Relaxed point defects in RhTe2 (Pa-3)

Each is one defect in a periodic cell, named by the atoms that it adds and removes. Nearby atoms may have rearranged, and its site needn't be the most stable one. Unless it was free, the lattice is the bulk crystal's, which may come from another functional.

One Te vacancy (Rh16Te31), relaxed in r2SCAN+rVV10:
47
Lattice="6.4704 -6.4704 -6.4704 6.4704 6.4704 -6.4704 6.4704 6.4704 6.4704" pbc="T T T"
Rh 9.736 0.028 -9.728
Rh 12.779 3.292 -9.642
Te 12.12 0.875 -8.853
Te 7.345 -2.382 -7.291
Te 8.87 0.862 -7.314
Te 13.784 4.079 -7.336
Rh 9.762 -3.171 -6.632
Rh 9.683 3.266 -6.443
Te 17.03 5.628 -5.655
Te 5.689 -4.047 -5.565
Te 10.55 -0.865 -5.627
Te 12.097 2.4 -5.608
Te 10.558 5.649 -5.596
Te 7.35 -0.947 -4.095
Te 8.885 2.366 -4.058
Te 15.353 2.415 -4.104
Te 13.803 5.627 -4.07
Te 15.307 8.883 -4.056
Te 7.375 5.689 -4.047
Rh 6.512 3.254 -3.264
Rh 9.72 -0.015 -3.219
Rh 12.968 3.213 -3.204
Rh 9.769 6.309 -3.178
Te 4.126 4.113 -2.47
Te 4 -2.344 -2.357
Te 5.657 0.837 -2.424
Te 12.098 0.816 -2.381
Te 12.076 7.314 -2.391
Te 10.583 4 -2.344
Te 8.845 7.35 -0.947
Te 8.868 0.831 -0.837
Te 2.424 0.905 -0.782
Te 7.308 4.046 -0.813
Te 13.757 10.56 -0.843
Rh 0.018 0.018 0.018
Rh 6.477 0 -0.007
Rh 9.725 3.207 0.041
Rh 6.47 6.464 0.007
Rh 12.934 6.477 0
Rh 9.721 9.72 -0.015
Te 10.516 5.657 0.837
Te 12.104 8.868 0.831
Te 5.523 2.375 0.879
Te 7.301 5.633 2.397
Rh 6.455 3.251 3.25
Rh 9.677 6.512 3.254
Te 3.891 3.891 3.891
